Relaxed structures from a DFT study of these cases:
- Cl in place of one Ir atom in the top plane of the stepped Ir(211) surface
- Cl in place of one Ir atom 2.2 Å below the stepped Ir(211) surface
- Cl in place of one Ir atom 4.6 Å below the stepped Ir(211) surface

They can include metastable forms, forms that only their symmetry keeps from distorting, and reference structures, such as a clean host or a free molecule. Many lattices were held, and may come from another functional. Learned potentials proposed many of the starting structures, and made any amorphous part.

A slab (1 Cl and 55 Ir atoms), relaxed in rev-vdW-DF2 with the first 16 atoms held:
56
Lattice="8.6346 0 0 -1.7269 8.4602 0 0 0 23.7" pbc="T T F"
Ir 4.317 1.762 5.5
Ir 6.044 3.878 5.5
Ir -0.864 5.993 5.5
Ir 0.864 8.108 5.5
Ir 6.908 1.41 6.288
Ir 0 3.525 6.288
Ir 1.727 5.64 6.288
Ir 3.454 7.755 6.288
Ir 0.864 1.058 7.076
Ir 2.59 3.173 7.076
Ir 4.317 5.288 7.076
Ir 6.044 7.403 7.076
Ir 3.454 0.705 7.865
Ir 5.181 2.82 7.865
Ir 6.908 4.935 7.865
Ir 0 7.05 7.865
Ir 6.06 0.328 8.627
Ir 7.786 2.447 8.627
Ir 0.887 4.571 8.629
Ir 2.612 6.684 8.628
Ir 1.743 2.102 9.427
Ir 3.467 4.219 9.431
Ir 5.19 6.336 9.435
Ir -1.712 8.445 9.43
Ir 4.329 1.754 10.204
Ir 6.046 3.868 10.208
Ir -0.855 5.987 10.195
Ir 0.876 8.099 10.208
Ir 6.916 1.398 10.972
Ir -0.013 3.515 10.973
Ir 1.729 5.628 10.977
Ir 3.46 7.75 10.999
Ir 0.871 1.059 11.781
Ir 2.589 3.165 11.781
Ir 4.316 5.285 11.782
Ir 6.051 7.406 11.781
Ir 5.174 2.815 12.541
Ir 6.918 4.941 12.523
Ir 3.468 0.692 12.582
Ir 0.015 7.073 12.563
Ir 7.789 2.446 13.301
Ir 0.899 4.58 13.319
Ir 6.065 0.302 13.397
Ir 2.634 6.686 13.365
Ir 5.217 6.318 14.112
Ir 1.758 2.097 14.192
Ir 3.456 4.242 14.179
Ir 6.905 8.45 14.183
Ir 4.344 1.803 14.829
Ir 6.032 3.889 14.849
Ir -0.886 5.984 14.831
Ir 0.876 8.121 14.89
Ir 6.923 1.532 15.561
Ir -0.062 3.574 15.556
Ir 1.632 5.579 15.607
Cl 1.719 7.424 17.064

A slab (1 Cl and 55 Ir atoms), relaxed in rev-vdW-DF2 with the first 16 atoms held:
56
Lattice="8.6346 0 0 -1.7269 8.4602 0 0 0 23.7" pbc="T T F"
Ir 4.317 1.762 5.5
Ir 6.044 3.878 5.5
Ir -0.864 5.993 5.5
Ir 0.864 8.108 5.5
Ir 6.908 1.41 6.288
Ir 0 3.525 6.288
Ir 1.727 5.64 6.288
Ir 3.454 7.755 6.288
Ir 0.864 1.058 7.076
Ir 2.59 3.173 7.076
Ir 4.317 5.288 7.076
Ir 6.044 7.403 7.076
Ir 3.454 0.705 7.865
Ir 5.181 2.82 7.865
Ir 6.908 4.935 7.865
Ir 0 7.05 7.865
Ir 6.061 0.332 8.628
Ir 7.788 2.445 8.629
Ir 0.888 4.57 8.629
Ir 2.614 6.685 8.628
Ir 1.741 2.103 9.427
Ir 3.471 4.217 9.431
Ir 5.189 6.338 9.432
Ir -1.712 8.446 9.431
Ir 4.329 1.754 10.212
Ir 6.056 3.877 10.186
Ir -0.86 5.981 10.186
Ir 0.874 8.097 10.212
Ir 6.915 1.405 10.97
Ir -0.008 3.531 10.995
Ir 1.733 5.633 10.97
Ir 3.465 7.746 10.996
Ir 0.873 1.057 11.78
Ir 2.592 3.163 11.78
Ir 4.317 5.281 11.781
Ir 6.05 7.404 11.781
Ir 6.905 4.937 12.529
Ir 3.471 0.691 12.58
Ir 5.164 2.798 12.565
Ir 0.018 7.071 12.565
Ir 7.781 2.439 13.298
Ir 0.894 4.578 13.298
Ir 6.064 0.309 13.391
Ir 2.637 6.687 13.391
Ir 5.212 6.319 14.115
Ir 1.731 2.112 14.16
Ir 3.47 4.241 14.178
Ir 6.9 8.442 14.178
Ir 6.035 3.893 14.846
Ir -0.88 5.999 14.846
Ir 4.351 1.787 14.877
Ir 0.846 8.069 14.877
Ir 6.978 1.535 15.57
Ir -0.065 3.578 15.56
Ir 1.619 5.546 15.57
Cl 3.553 0.624 16.821

A slab (1 Cl and 55 Ir atoms), relaxed in rev-vdW-DF2 with the first 16 atoms held:
56
Lattice="8.6346 0 0 -1.7269 8.4602 0 0 0 23.7" pbc="T T F"
Ir 4.317 1.762 5.5
Ir 6.044 3.878 5.5
Ir -0.864 5.993 5.5
Ir 0.864 8.108 5.5
Ir 6.908 1.41 6.288
Ir 0 3.525 6.288
Ir 1.727 5.64 6.288
Ir 3.454 7.755 6.288
Ir 0.864 1.058 7.076
Ir 2.59 3.173 7.076
Ir 4.317 5.288 7.076
Ir 6.044 7.403 7.076
Ir 3.454 0.705 7.865
Ir 5.181 2.82 7.865
Ir 6.908 4.935 7.865
Ir 0 7.05 7.865
Ir 6.06 0.328 8.626
Ir 7.786 2.448 8.633
Ir 0.886 4.572 8.63
Ir 2.613 6.682 8.628
Ir 1.743 2.103 9.428
Ir 3.465 4.218 9.431
Ir 5.191 6.336 9.433
Ir -1.713 8.447 9.429
Ir 4.328 1.751 10.206
Ir 6.045 3.867 10.204
Ir -0.852 5.988 10.2
Ir 0.876 8.098 10.204
Ir 6.912 1.399 10.98
Ir -0.015 3.517 10.97
Ir 1.733 5.628 10.979
Ir 3.458 7.744 11.002
Ir 0.869 1.057 11.781
Ir 2.582 3.168 11.786
Ir 4.314 5.289 11.777
Ir 6.047 7.407 11.781
Ir 5.174 2.819 12.541
Ir 6.91 4.939 12.531
Ir 0.007 7.056 12.531
Ir 3.469 0.694 12.566
Ir 7.799 2.454 13.306
Ir 0.9 4.583 13.329
Ir 6.054 0.303 13.393
Ir 2.627 6.681 13.407
Ir 5.216 6.32 14.107
Ir 1.756 2.089 14.208
Ir 3.468 4.23 14.16
Ir 6.902 8.452 14.187
Ir 4.335 1.767 14.836
Ir 6.029 3.892 14.847
Ir -0.854 6.005 14.847
Ir 0.843 8.116 14.827
Ir 6.911 1.53 15.553
Ir -0.08 3.574 15.56
Ir 1.637 5.637 15.629
Cl 2.494 5.786 17.68

A slab (1 Cl and 55 Ir atoms), relaxed in rev-vdW-DF2 with the first 16 atoms held:
56
Lattice="8.6346 0 0 -1.7269 8.4602 0 0 0 23.7" pbc="T T F"
Ir 4.317 1.762 5.5
Ir 6.044 3.878 5.5
Ir -0.864 5.993 5.5
Ir 0.864 8.108 5.5
Ir 6.908 1.41 6.288
Ir 0 3.525 6.288
Ir 1.727 5.64 6.288
Ir 3.454 7.755 6.288
Ir 0.864 1.058 7.076
Ir 2.59 3.173 7.076
Ir 4.317 5.288 7.076
Ir 6.044 7.403 7.076
Ir 3.454 0.705 7.865
Ir 5.181 2.82 7.865
Ir 6.908 4.935 7.865
Ir 0 7.05 7.865
Ir 6.062 0.339 8.626
Ir 7.793 2.452 8.617
Ir 0.885 4.564 8.629
Ir 2.612 6.681 8.616
Ir 1.74 2.102 9.427
Ir 3.469 4.22 9.435
Ir 5.191 6.336 9.424
Ir -1.718 8.452 9.431
Ir 4.324 1.758 10.214
Ir 6.056 3.876 10.202
Ir -0.861 5.996 10.208
Ir 0.868 8.096 10.198
Ir 6.913 1.406 10.97
Ir 0.006 3.526 10.98
Ir 1.732 5.634 10.972
Ir 3.46 7.751 10.967
Ir 0.872 1.045 11.775
Ir 2.601 3.166 11.808
Ir 4.314 5.277 11.805
Ir 6.047 7.393 11.778
Ir -0.015 7.058 12.534
Ir 3.469 0.718 12.579
Ir 5.181 2.79 12.564
Ir 6.882 4.925 12.566
Ir 6.029 0.356 13.304
Ir 7.79 2.445 13.328
Ir 0.887 4.572 13.325
Ir 2.612 6.693 13.321
Ir 1.715 2.082 14.128
Ir 3.459 4.201 14.171
Ir 5.199 6.361 14.163
Ir -1.715 8.453 14.2
Ir 0.85 8.088 14.825
Ir 6.091 3.844 14.886
Ir -0.853 5.993 14.867
Ir 6.821 1.349 15.538
Ir 3.411 7.896 15.528
Ir -0.005 3.573 15.571
Ir 1.655 5.719 15.584
Cl 4.25 3.672 16.394

A slab (1 Cl and 55 Ir atoms), relaxed in rev-vdW-DF2 with the first 16 atoms held:
56
Lattice="8.6346 0 0 -1.7269 8.4602 0 0 0 23.7" pbc="T T F"
Ir 4.317 1.762 5.5
Ir 6.044 3.878 5.5
Ir -0.864 5.993 5.5
Ir 0.864 8.108 5.5
Ir 6.908 1.41 6.288
Ir 0 3.525 6.288
Ir 1.727 5.64 6.288
Ir 3.454 7.755 6.288
Ir 0.864 1.058 7.076
Ir 2.59 3.173 7.076
Ir 4.317 5.288 7.076
Ir 6.044 7.403 7.076
Ir 3.454 0.705 7.865
Ir 5.181 2.82 7.865
Ir 6.908 4.935 7.865
Ir 0 7.05 7.865
Ir 6.062 0.338 8.63
Ir 7.789 2.447 8.62
Ir 0.885 4.565 8.621
Ir 2.615 6.684 8.62
Ir 1.742 2.1 9.43
Ir 3.472 4.218 9.43
Ir 5.19 6.338 9.429
Ir -1.718 8.453 9.429
Ir 4.328 1.754 10.214
Ir 6.055 3.874 10.199
Ir -0.868 5.997 10.216
Ir 0.87 8.099 10.199
Ir 6.911 1.406 10.977
Ir 0.007 3.533 10.963
Ir 1.721 5.632 10.963
Ir 3.459 7.753 10.977
Ir 0.87 1.058 11.78
Ir 2.601 3.164 11.794
Ir 4.319 5.281 11.78
Ir 6.041 7.405 11.786
Ir 6.897 4.937 12.534
Ir -0.004 7.061 12.534
Ir 3.475 0.721 12.588
Ir 5.169 2.797 12.588
Ir 6.032 0.363 13.34
Ir 7.79 2.415 13.345
Ir 0.887 4.563 13.323
Ir 2.646 6.69 13.345
Ir 1.742 2.095 14.132
Ir 3.477 4.22 14.132
Ir 5.2 6.316 14.184
Ir -1.695 8.448 14.184
Ir 6.086 3.892 14.826
Ir 0.857 8.064 14.826
Ir -0.865 5.994 14.863
Ir 6.801 1.471 15.567
Ir -0.021 3.585 15.57
Ir 1.664 5.649 15.57
Ir 3.372 7.848 15.567
Cl 5.84 0.52 17.497

A slab (1 Cl and 55 Ir atoms), relaxed in rev-vdW-DF2 with the first 16 atoms held:
56
Lattice="8.6346 0 0 -1.7269 8.4602 0 0 0 23.7" pbc="T T F"
Ir 4.317 1.762 5.5
Ir 6.044 3.878 5.5
Ir -0.864 5.993 5.5
Ir 0.864 8.108 5.5
Ir 6.908 1.41 6.288
Ir 0 3.525 6.288
Ir 1.727 5.64 6.288
Ir 3.454 7.755 6.288
Ir 0.864 1.058 7.076
Ir 2.59 3.173 7.076
Ir 4.317 5.288 7.076
Ir 6.044 7.403 7.076
Ir 3.454 0.705 7.865
Ir 5.181 2.82 7.865
Ir 6.908 4.935 7.865
Ir 0 7.05 7.865
Ir 6.063 0.339 8.627
Ir 7.791 2.45 8.621
Ir 0.882 4.561 8.626
Ir 2.612 6.68 8.61
Ir 1.739 2.101 9.434
Ir 3.468 4.219 9.432
Ir 5.192 6.335 9.428
Ir -1.717 8.451 9.43
Ir 4.326 1.756 10.213
Ir 6.056 3.876 10.207
Ir -0.86 6.001 10.202
Ir 0.869 8.098 10.2
Ir 6.91 1.401 10.969
Ir 0 3.525 10.979
Ir 1.729 5.632 10.971
Ir 3.458 7.748 10.963
Ir 0.865 1.044 11.788
Ir 2.6 3.16 11.795
Ir 4.323 5.28 11.782
Ir 6.047 7.394 11.79
Ir -0.006 7.051 12.523
Ir 3.473 0.722 12.582
Ir 5.173 2.799 12.597
Ir 6.879 4.928 12.576
Ir 6.035 0.357 13.31
Ir 7.789 2.426 13.335
Ir 0.875 4.559 13.321
Ir 2.617 6.688 13.311
Ir 1.738 2.089 14.137
Ir 3.451 4.23 14.115
Ir 5.185 6.325 14.192
Ir 6.903 8.459 14.222
Ir 0.852 8.085 14.823
Ir 6.077 3.9 14.872
Ir -0.855 6.008 14.863
Ir 3.4 7.832 15.525
Ir 6.797 1.357 15.556
Ir 0.034 3.594 15.567
Ir 1.684 5.688 15.569
Cl 5.666 2.829 17.029

A slab (1 Cl and 55 Ir atoms), relaxed in rev-vdW-DF2 with the first 16 atoms held:
56
Lattice="8.6346 0 0 -1.7269 8.4602 0 0 0 23.7" pbc="T T F"
Ir 4.317 1.762 5.5
Ir 6.044 3.878 5.5
Ir -0.864 5.993 5.5
Ir 0.864 8.108 5.5
Ir 6.908 1.41 6.288
Ir 0 3.525 6.288
Ir 1.727 5.64 6.288
Ir 3.454 7.755 6.288
Ir 0.864 1.058 7.076
Ir 2.59 3.173 7.076
Ir 4.317 5.288 7.076
Ir 6.044 7.403 7.076
Ir 3.454 0.705 7.865
Ir 5.181 2.82 7.865
Ir 6.908 4.935 7.865
Ir 0 7.05 7.865
Ir 6.057 0.342 8.633
Ir 7.791 2.456 8.618
Ir 0.883 4.567 8.62
Ir 2.606 6.68 8.618
Ir 0.02 0.006 9.397
Ir 1.734 2.114 9.445
Ir 3.456 4.223 9.446
Ir 5.179 6.325 9.397
Ir 4.331 1.751 10.233
Ir 6.045 3.874 10.213
Ir -0.86 5.989 10.196
Ir 0.867 8.108 10.213
Ir 6.926 1.44 10.97
Ir 0 3.532 10.999
Ir 1.72 5.638 10.999
Ir 3.428 7.731 10.97
Ir 6.064 7.387 11.636
Ir 0.851 1.055 11.789
Ir 2.596 3.168 11.813
Ir 4.317 5.301 11.789
Ir 3.464 0.696 12.566
Ir 5.191 2.812 12.567
Ir 6.888 4.967 12.555
Ir -0.035 7.063 12.555
Ir 7.8 2.487 13.348
Ir 2.578 6.666 13.348
Ir 0.881 4.568 13.355
Cl 5 8.255 13.473
Ir 1.769 2.114 14.205
Ir 3.463 4.19 14.205
Ir 0.127 0.112 14.546
Ir 5.096 6.199 14.546
Ir 4.381 1.711 14.849
Ir 6.024 3.833 14.88
Ir -0.888 6.013 14.883
Ir 0.904 8.136 14.88
Ir -0.059 3.595 15.595
Ir 1.647 5.685 15.595
Ir 6.863 1.517 15.658
Ir 3.34 7.778 15.658

A slab (1 Cl and 55 Ir atoms), relaxed in rev-vdW-DF2 with the first 16 atoms held:
56
Lattice="8.6346 0 0 -1.7269 8.4602 0 0 0 23.7" pbc="T T F"
Ir 4.317 1.762 5.5
Ir 6.044 3.878 5.5
Ir -0.864 5.993 5.5
Ir 0.864 8.108 5.5
Ir 6.908 1.41 6.288
Ir 0 3.525 6.288
Ir 1.727 5.64 6.288
Ir 3.454 7.755 6.288
Ir 0.864 1.058 7.076
Ir 2.59 3.173 7.076
Ir 4.317 5.288 7.076
Ir 6.044 7.403 7.076
Ir 3.454 0.705 7.865
Ir 5.181 2.82 7.865
Ir 6.908 4.935 7.865
Ir 0 7.05 7.865
Ir 6.061 0.339 8.622
Ir 7.795 2.452 8.628
Ir 0.889 4.561 8.614
Ir 2.611 6.677 8.628
Ir 1.739 2.103 9.436
Ir 3.468 4.22 9.436
Ir 5.195 6.334 9.428
Ir -1.713 8.448 9.428
Ir 4.328 1.753 10.219
Ir 6.047 3.878 10.199
Ir -0.863 5.992 10.206
Ir 0.863 8.105 10.199
Ir 6.954 1.486 10.955
Ir 0.029 3.533 10.978
Ir 1.726 5.61 10.978
Ir 3.388 7.695 10.955
Ir 0.859 1.046 11.806
Ir 2.6 3.165 11.799
Ir 4.328 5.294 11.806
Ir 6.128 7.334 11.825
Ir 6.917 4.921 12.544
Ir 0.016 7.044 12.545
Ir 3.41 0.722 12.567
Ir 5.155 2.86 12.567
Cl 6.205 0.221 12.809
Ir 0.901 4.551 13.342
Ir 7.837 2.495 13.356
Ir 2.576 6.627 13.357
Ir 1.758 2.096 14.22
Ir 3.478 4.203 14.22
Ir 5.219 6.273 14.309
Ir -1.649 8.437 14.309
Ir 4.368 1.721 14.857
Ir 6.055 3.825 14.878
Ir -0.85 5.981 14.871
Ir 0.916 8.106 14.878
Ir 6.899 1.396 15.514
Ir 3.464 7.766 15.514
Ir -0.039 3.557 15.606
Ir 1.686 5.67 15.607

A slab (1 Cl and 55 Ir atoms), relaxed in rev-vdW-DF2 with the first 16 atoms held:
56
Lattice="8.6346 0 0 -1.7269 8.4602 0 0 0 23.7" pbc="T T F"
Ir 4.317 1.762 5.5
Ir 6.044 3.878 5.5
Ir -0.864 5.993 5.5
Ir 0.864 8.108 5.5
Ir 6.908 1.41 6.288
Ir 0 3.525 6.288
Ir 1.727 5.64 6.288
Ir 3.454 7.755 6.288
Ir 0.864 1.058 7.076
Ir 2.59 3.173 7.076
Ir 4.317 5.288 7.076
Ir 6.044 7.403 7.076
Ir 3.454 0.705 7.865
Ir 5.181 2.82 7.865
Ir 6.908 4.935 7.865
Ir 0 7.05 7.865
Ir 6.066 0.334 8.624
Ir 7.79 2.448 8.626
Ir 0.877 4.571 8.626
Ir 2.613 6.683 8.626
Ir 1.737 2.105 9.432
Ir 3.466 4.222 9.432
Ir 5.194 6.342 9.436
Ir -1.722 8.448 9.436
Ir 4.337 1.746 10.215
Ir 6.055 3.872 10.2
Ir -0.858 5.988 10.202
Ir 0.871 8.098 10.2
Ir 6.912 1.398 10.991
Ir 0.011 3.522 10.978
Ir 1.732 5.63 10.977
Ir 3.466 7.753 10.991
Ir 0.844 1.043 11.782
Ir 2.604 3.161 11.788
Ir 4.327 5.309 11.781
Ir 6.014 7.427 11.828
Ir 3.484 0.692 12.536
Ir 5.199 2.793 12.536
Ir 6.905 4.945 12.524
Ir -0.011 7.05 12.524
Ir 7.809 2.468 13.319
Ir 0.889 4.561 13.323
Ir 2.597 6.66 13.32
Ir 8.628 0 14.179
Ir 1.754 2.094 14.174
Ir 3.48 4.208 14.174
Ir 5.18 6.351 14.179
Ir 4.37 1.719 14.778
Ir 6.046 3.861 14.821
Ir -0.893 6.016 14.829
Ir 0.879 8.108 14.82
Ir 6.85 1.374 15.419
Ir 3.478 7.819 15.419
Ir -0.087 3.526 15.599
Ir 1.707 5.725 15.599
Cl 1.164 4.336 17.455

A slab (1 Cl and 55 Ir atoms), relaxed in rev-vdW-DF2 with the first 16 atoms held:
56
Lattice="8.6346 0 0 -1.7269 8.4602 0 0 0 23.7" pbc="T T F"
Ir 4.317 1.762 5.5
Ir 6.044 3.878 5.5
Ir -0.864 5.993 5.5
Ir 0.864 8.108 5.5
Ir 6.908 1.41 6.288
Ir 0 3.525 6.288
Ir 1.727 5.64 6.288
Ir 3.454 7.755 6.288
Ir 0.864 1.058 7.076
Ir 2.59 3.173 7.076
Ir 4.317 5.288 7.076
Ir 6.044 7.403 7.076
Ir 3.454 0.705 7.865
Ir 5.181 2.82 7.865
Ir 6.908 4.935 7.865
Ir 0 7.05 7.865
Ir 6.075 0.344 8.627
Ir 7.786 2.439 8.627
Ir 0.834 4.522 8.596
Ir 2.644 6.739 8.595
Ir 3.523 4.173 9.444
Ir -1.716 8.451 9.441
Ir 1.737 2.116 9.454
Ir 5.182 6.335 9.454
Ir 4.33 1.743 10.217
Ir 6.066 3.869 10.217
Ir -0.898 5.999 10.216
Ir 0.85 8.14 10.216
Cl 1.831 5.556 10.487
Ir 6.924 1.397 11.007
Ir -0.026 3.464 11.012
Ir 3.509 7.793 11.012
Ir 0.878 1.043 11.822
Ir 6.061 7.391 11.822
Ir 2.612 3.13 11.851
Ir 4.364 5.275 11.851
Ir 3.46 0.668 12.555
Ir 5.185 2.817 12.559
Ir 6.945 4.936 12.555
Ir 0.005 7.045 12.562
Ir 6.083 0.327 13.347
Ir 7.804 2.435 13.347
Ir 0.897 4.571 13.335
Ir 2.609 6.667 13.335
Ir 1.759 2.089 14.23
Ir 3.467 4.219 14.209
Ir 5.212 6.319 14.23
Ir -1.708 8.444 14.232
Ir 4.334 1.753 14.878
Ir 6.057 3.864 14.878
Ir -0.845 5.985 14.89
Ir 0.875 8.091 14.889
Ir 6.864 1.446 15.61
Ir -0.054 3.552 15.576
Ir 1.682 5.677 15.586
Ir 3.417 7.803 15.576

A slab (1 Cl and 55 Ir atoms), relaxed in rev-vdW-DF2 with the first 16 atoms held:
56
Lattice="8.6346 0 0 -1.7269 8.4602 0 0 0 23.7" pbc="T T F"
Ir 4.317 1.762 5.5
Ir 6.044 3.878 5.5
Ir -0.864 5.993 5.5
Ir 0.864 8.108 5.5
Ir 6.908 1.41 6.288
Ir 0 3.525 6.288
Ir 1.727 5.64 6.288
Ir 3.454 7.755 6.288
Ir 0.864 1.058 7.076
Ir 2.59 3.173 7.076
Ir 4.317 5.288 7.076
Ir 6.044 7.403 7.076
Ir 3.454 0.705 7.865
Ir 5.181 2.82 7.865
Ir 6.908 4.935 7.865
Ir 0 7.05 7.865
Ir 6.064 0.333 8.616
Ir 7.795 2.452 8.616
Ir 0.893 4.573 8.637
Ir 2.606 6.671 8.637
Ir 1.739 2.133 9.435
Ir 3.462 4.223 9.423
Ir 5.166 6.329 9.435
Ir -1.715 8.45 9.432
Ir 4.323 1.759 10.199
Ir 6.049 3.873 10.199
Ir -0.881 5.989 10.18
Ir 0.864 8.126 10.18
Ir 6.917 1.402 10.98
Ir -0.038 3.467 10.966
Ir 3.503 7.804 10.966
Cl 1.663 5.693 11.512
Ir 0.87 1.063 11.798
Ir 2.623 3.123 11.799
Ir 4.372 5.265 11.799
Ir 6.04 7.395 11.798
Ir 3.455 0.69 12.542
Ir 6.922 4.936 12.542
Ir 5.185 2.817 12.551
Ir -0.063 7.101 12.566
Ir 6.086 0.341 13.341
Ir 7.791 2.429 13.341
Ir 0.86 4.494 13.373
Ir 2.676 6.718 13.374
Ir 1.757 2.085 14.233
Ir 3.475 4.212 14.203
Ir 5.216 6.322 14.234
Ir -1.71 8.446 14.221
Ir 4.33 1.756 14.872
Ir 6.053 3.867 14.872
Ir -0.854 5.989 14.888
Ir 0.869 8.099 14.888
Ir 6.855 1.453 15.601
Ir -0.058 3.573 15.593
Ir 1.679 5.679 15.598
Ir 3.396 7.803 15.593
